Relaxed surfaces of Cu2HgSiTe2S2 (C2)

Miller indices refer to the conventional cell with roughly a = 12.4 Å, b = 5.9 Å, c = 5.9 Å, beta = 116.1°. A slab's termination, or an adsorbate's site, needn't be the most stable one. Unless it was free, the lattice is the bulk crystal's, which may come from another functional.

A (101) slab (18 Cu, 9 Hg, 18 S, 9 Si and 18 Te atoms), relaxed in r2SCAN+rVV10 with the first 24 atoms held:
72
Lattice="5.7985 0 0 0 15.6516 0 0 0 30.8906" pbc="T T F"
Cu 2.868 8.148 13.206
S 4.261 6.323 13.308
Si 3.165 4.462 13.42
Te 4.572 10.077 13.431
Hg 2.89 12.288 13.42
Te 4.572 14.499 13.409
S 4.261 2.601 13.532
Cu 2.868 0.777 13.634
Cu 5.767 2.37 15.231
S 1.362 0.545 15.334
Hg 5.789 6.51 15.445
Te 1.673 8.721 15.435
Si 0.266 14.336 15.445
Te 1.673 4.299 15.456
S 1.362 12.475 15.557
Cu 5.767 10.65 15.659
Cu 2.868 12.244 17.256
S 4.261 10.419 17.359
Hg 2.89 0.732 17.471
Te 4.572 2.943 17.46
Si 3.165 8.558 17.471
Te 4.572 14.173 17.481
S 4.261 6.697 17.582
Cu 2.868 4.873 17.685
Te 1.908 11.739 6.941
Te 1.739 0.496 7.22
S 1.546 7.706 7.19
S 1.391 4.17 7.3
Cu 0.813 9.68 7.81
Si 0.649 5.998 7.919
Hg 0.403 13.735 7.912
Cu 0.298 2.39 8.112
Cu 2.734 4.049 9.133
Si 3.122 0.384 9.291
S 4.211 2.262 9.272
Te 4.692 10.454 9.277
Cu 2.728 12.302 9.329
Te 4.494 5.978 9.412
Hg 2.924 8.399 9.469
S 4.201 14.151 9.489
S 1.413 12.088 11.242
Cu 5.779 13.913 11.158
Te 1.684 0.197 11.388
Hg 5.766 2.358 11.39
Te 1.641 4.613 11.413
Si 0.264 10.267 11.394
S 1.335 8.373 11.535
Cu 5.753 6.557 11.623
Cu 5.753 6.464 19.267
S 1.335 4.647 19.356
Si 0.264 2.754 19.497
Te 1.641 8.408 19.478
Hg 5.766 10.663 19.5
Te 1.684 12.824 19.502
S 1.413 0.932 19.649
Cu 5.779 14.759 19.733
Hg 2.924 4.621 21.422
S 4.201 14.52 21.402
Te 4.494 7.042 21.479
Cu 2.728 0.718 21.561
Te 4.692 2.566 21.613
S 4.211 10.758 21.619
Si 3.122 12.636 21.6
Cu 2.734 8.971 21.757
Cu 0.298 10.63 22.778
Si 0.649 7.022 22.972
Hg 0.403 14.937 22.979
Cu 0.813 3.34 23.08
S 1.391 8.85 23.591
S 1.546 5.315 23.7
Te 1.739 12.524 23.671
Te 1.908 1.281 23.95
